Relaxed surfaces of CuRhSb2MgCd (Cc)

Miller indices refer to the conventional cell with roughly a = 8.8 Å, b = 8.8 Å, c = 7.6 Å, beta = 125.3°. A slab's termination, or an adsorbate's site, needn't be the most stable one. Unless it was free, the lattice is the bulk crystal's, which may come from another functional.

A (010) slab (4 Cd, 4 Cu, 4 Mg, 4 Rh and 8 Sb atoms), relaxed in RPBE:
24
Lattice="7.8072 0 0 -2.64 7.3776 0 0 0 21.2015" pbc="T T F"
Cd -0.024 2.805 7.058
Sb 5.116 4.632 7.102
Sb 2.666 1 7.245
Cu -2.536 7.37 7.279
Rh 2.662 3.651 7.429
Mg 2.623 6.409 7.389
Cu 6.44 3.678 9.395
Rh 3.843 0.028 9.465
Sb 6.437 0.946 9.468
Mg 3.884 2.761 9.541
Sb 1.28 4.602 9.452
Cd -1.389 6.384 9.461
Rh 7.747 0.028 11.736
Sb 2.533 0.946 11.734
Mg -0.02 2.761 11.66
Sb 5.183 4.602 11.749
Cd 2.515 6.384 11.741
Cu 2.536 3.678 11.806
Rh -1.241 3.651 13.772
Mg -1.28 6.409 13.813
Cu 1.368 7.37 13.922
Sb 6.57 1 13.957
Cd 3.88 2.805 14.144
Sb 1.213 4.632 14.1

A (010) slab with H added as an adsorbate (4 Cd, 4 Cu, 1 H, 4 Mg, 4 Rh and 8 Sb atoms), relaxed in RPBE with the first 12 atoms held:
25
Lattice="7.8072 0 0 -2.64 7.3776 0 0 0 21.2015" pbc="T T F"
Cd -0.024 2.805 5.808
Sb 5.116 4.632 5.852
Sb 2.666 1 5.995
Cu -2.536 7.37 6.029
Mg 2.623 6.409 6.139
Rh 2.662 3.651 6.179
Cu 6.44 3.678 8.145
Rh 3.843 0.028 8.215
Sb 6.437 0.946 8.218
Sb 1.28 4.602 8.202
Cd -1.389 6.384 8.211
Mg 3.884 2.761 8.291
Sb 2.508 0.967 10.405
Mg -0.028 2.761 10.411
Rh 7.727 0.018 10.505
Cu 2.53 3.711 10.516
Sb 5.166 4.658 10.494
Cd 2.398 6.484 10.638
Rh -1.265 3.698 12.492
Sb 6.455 1.028 12.674
Mg -1.279 6.526 12.672
Sb 1.219 4.598 12.782
Cu 3.887 0.143 12.893
Cd 3.842 2.964 12.907
H 2.547 0.288 13.767

A (010) slab with H added as an adsorbate (4 Cd, 4 Cu, 1 H, 4 Mg, 4 Rh and 8 Sb atoms), relaxed in RPBE with the first 12 atoms held:
25
Lattice="7.8072 0 0 -2.64 7.3776 0 0 0 21.2015" pbc="T T F"
Cd -0.024 2.805 5.808
Sb 5.116 4.632 5.852
Sb 2.666 1 5.995
Cu -2.536 7.37 6.029
Mg 2.623 6.409 6.139
Rh 2.662 3.651 6.179
Cu 6.44 3.678 8.145
Rh 3.843 0.028 8.215
Sb 6.437 0.946 8.218
Sb 1.28 4.602 8.202
Cd -1.389 6.384 8.211
Mg 3.884 2.761 8.291
Rh 7.774 0.043 10.445
Sb 2.525 0.937 10.482
Mg -0.062 2.804 10.487
Sb 5.149 4.593 10.504
Cd 2.541 6.38 10.473
Cu 2.513 3.673 10.557
Sb 6.541 1.036 12.648
Mg -1.359 6.428 12.597
Cu 1.355 7.324 12.636
Rh 6.378 3.693 12.696
Sb 1.178 4.587 12.83
Cd 3.747 2.802 12.989
H 5.901 4.928 13.721

A (010) slab with H added as an adsorbate (4 Cd, 4 Cu, 1 H, 4 Mg, 4 Rh and 8 Sb atoms), relaxed in RPBE with the first 12 atoms held:
25
Lattice="7.8072 0 0 -2.64 7.3776 0 0 0 21.2015" pbc="T T F"
Cd -0.024 2.805 5.808
Sb 5.116 4.632 5.852
Sb 2.666 1 5.995
Cu -2.536 7.37 6.029
Mg 2.623 6.409 6.139
Rh 2.662 3.651 6.179
Cu 6.44 3.678 8.145
Rh 3.843 0.028 8.215
Sb 6.437 0.946 8.218
Sb 1.28 4.602 8.202
Cd -1.389 6.384 8.211
Mg 3.884 2.761 8.291
Mg -0.022 2.777 10.448
Rh 7.775 0.048 10.476
Sb 2.544 0.955 10.49
Sb 5.186 4.594 10.498
Cd 2.552 6.368 10.459
Cu 2.547 3.667 10.57
Cu 4.011 0.025 12.616
Rh -1.172 3.605 12.647
Mg -1.281 6.36 12.552
Sb 6.587 0.909 12.721
Sb 1.282 4.657 12.866
Cd 3.923 2.846 12.962
H -0.547 3.082 14.023
